Relaxed surfaces of CdY2Au6 (I4/mmm)

Miller indices refer to the conventional cell with roughly a = 3.6 Å, c = 26.6 Å. A slab's termination, or an adsorbate's site, needn't be the most stable one. Unless it was free, the lattice is the bulk crystal's, which may come from another functional.

A (110) slab (24 Au, 4 Cd and 8 Y atoms), relaxed in PBEsol:
36
Lattice="5.1308 0 0 -2.5654 13.3581 0 0 0 22.9962" pbc="T T F"
Y 2.564 4.414 7.523
Y 0.001 8.944 7.523
Au -0.002 5.925 7.643
Au 2.567 7.433 7.643
Cd 0 0 7.713
Au 2.562 1.418 7.657
Au 0.003 11.94 7.657
Au -0.004 2.873 7.781
Au 2.569 10.485 7.781
Au 2.566 2.956 10.141
Au -0.001 10.402 10.141
Cd 2.565 0 10.185
Y 0.001 4.445 10.212
Au 2.566 5.92 10.168
Au 0 7.438 10.168
Y 2.565 8.913 10.212
Au 0 1.432 10.34
Au 2.566 11.926 10.34
Au 2.565 1.432 12.657
Au 0 11.926 12.657
Cd 0 0 12.811
Y 2.566 4.445 12.784
Au 0 5.92 12.828
Au 2.565 7.438 12.828
Y -0.001 8.913 12.784
Au 0.001 2.956 12.855
Au 2.565 10.402 12.855
Au 2.562 2.873 15.215
Au 0.004 10.485 15.215
Cd 2.565 0 15.283
Au -0.003 1.418 15.34
Au 2.568 11.94 15.34
Au 2.564 5.925 15.353
Au 0.002 7.433 15.353
Y -0.001 4.414 15.473
Y 2.567 8.944 15.473

A (001) slab (6 Au, 1 Cd and 2 Y atoms), relaxed in PBEsol with the first 3 atoms held:
9
Lattice="3.628 0 0 0 3.628 0 0 0 27.2266" pbc="T T F"
Y 1.814 1.814 12.069
Au 0 0 13.589
Au 1.814 1.814 15.069
Cd 0 0 7.787
Au 1.814 1.814 9.043
Au 0 0 10.582
Y 0 0 16.606
Au 1.814 1.814 18.16
Au 0 0 19.389

A (112) slab (60 Au, 10 Cd and 20 Y atoms), relaxed in PBEsol:
90
Lattice="5.1308 0 0 0 27.2044 0 0 0 27.8968" pbc="T T F"
Cd 0 0.165 8.01
Au 2.565 1.445 8.013
Au 2.565 15.206 8.159
Au 0 2.896 8.307
Au 0 16.499 8.293
Y 2.565 4.361 8.393
Y 2.565 18.034 8.403
Au 0 5.825 8.774
Au 0 19.46 8.752
Au 2.565 7.298 8.979
Au 2.565 20.937 9.039
Y 0 8.79 9.189
Y 0 22.401 9.18
Au 2.565 10.244 9.671
Au 2.565 23.84 9.712
Au 0 25.29 9.843
Au 0 11.678 9.939
Cd 2.565 13.067 10.106
Cd 2.565 26.664 10.154
Au 0 14.462 10.316
Au 2.565 2.375 10.732
Au 0 0.87 10.751
Au 2.565 15.978 10.814
Y 0 3.862 11.024
Y 0 17.457 10.982
Au 2.565 5.314 11.239
Au 2.565 18.93 11.257
Au 0 6.829 11.511
Au 0 20.44 11.502
Y 2.565 8.262 11.764
Y 2.565 21.881 11.833
Au 0 23.369 12.016
Au 0 9.755 12.075
Au 2.565 11.232 12.424
Au 2.565 24.82 12.471
Cd 0 12.619 12.696
Cd 0 26.14 12.792
Au 2.565 0.45 12.933
Au 2.565 14.054 12.912
Au 0 15.472 13.218
Au 0 1.897 13.363
Y 2.565 3.383 13.555
Y 2.565 16.985 13.561
Au 0 4.876 13.838
Au 0 18.478 13.79
Au 2.565 6.307 14.059
Au 2.565 19.91 14.107
Y 0 7.8 14.342
Y 0 21.403 14.336
Au 2.565 9.286 14.533
Au 2.565 22.915 14.679
Au 0 10.733 14.964
Au 0 24.333 14.985
Cd 2.565 12.248 15.105
Cd 2.565 25.768 15.201
Au 0 13.567 15.426
Au 0 27.156 15.473
Au 2.565 1.428 15.822
Au 2.565 15.018 15.881
Y 0 2.921 16.133
Y 0 16.507 16.064
Au 2.565 4.354 16.386
Au 2.565 17.947 16.395
Au 0 19.457 16.64
Au 0 5.869 16.658
Y 2.565 7.321 16.873
Y 2.565 20.931 16.915
Au 2.565 10.313 17.146
Au 0 22.409 17.083
Au 0 8.808 17.165
Au 2.565 23.926 17.581
Cd 0 11.723 17.743
Cd 0 25.32 17.791
Au 2.565 26.71 17.958
Au 2.565 13.098 18.054
Au 0 0.939 18.226
Au 0 14.547 18.185
Y 2.565 2.393 18.708
Y 2.565 15.986 18.717
Au 0 3.885 18.917
Au 0 17.451 18.858
Au 2.565 5.358 19.122
Au 2.565 18.928 19.145
Y 0 6.822 19.503
Y 0 20.353 19.494
Au 2.565 8.287 19.59
Au 2.565 21.889 19.604
Au 0 23.182 19.738
Au 0 9.738 19.884
Cd 2.565 11.018 19.887

A (114) slab (30 Au, 5 Cd and 10 Y atoms), relaxed in PBEsol:
45
Lattice="5.1308 0 0 2.5654 14.3096 0 0 0 28.6424" pbc="T T F"
Au 5.127 13.833 8.084
Au 5.13 0.828 8.322
Y 2.567 2.336 8.68
Au 5.133 3.7 9.218
Au 2.567 5.101 9.776
Cd 5.139 11.563 9.819
Au 2.572 12.855 10.029
Y 5.133 6.538 10.132
Au 5.136 14.259 10.802
Au 2.568 7.867 10.933
Y 5.134 1.379 11.129
Au 5.132 9.261 11.31
Au 2.568 2.777 11.647
Cd 2.568 10.576 11.804
Au 5.13 4.235 12.081
Au 5.133 11.953 12.644
Y 2.564 5.596 12.683
Au 2.568 13.324 12.964
Au 5.129 7.042 13.088
Y 2.568 0.452 13.625
Au 2.565 8.369 13.903
Au 5.132 1.867 14.058
Cd 5.131 9.71 14.321
Au 2.564 3.245 14.585
Au 2.565 11.051 14.739
Y 5.128 4.659 15.017
Au 5.132 12.379 15.554
Au 2.563 6.097 15.679
Au 5.128 7.468 15.999
Y 2.567 13.825 15.959
Au 2.566 0.876 16.561
Cd 2.563 8.845 16.838
Au 5.128 2.334 16.996
Au 5.129 10.16 17.332
Y 2.562 3.732 17.514
Au 2.563 11.554 17.709
Au 5.126 5.162 17.84
Y 5.129 12.882 18.511
Au 2.559 6.565 18.614
Cd 5.123 7.858 18.824
Au 5.129 0.011 18.867
Au 2.563 1.411 19.424
Y 5.129 2.775 19.962
Au 2.566 4.283 20.32
Au 5.134 5.588 20.558
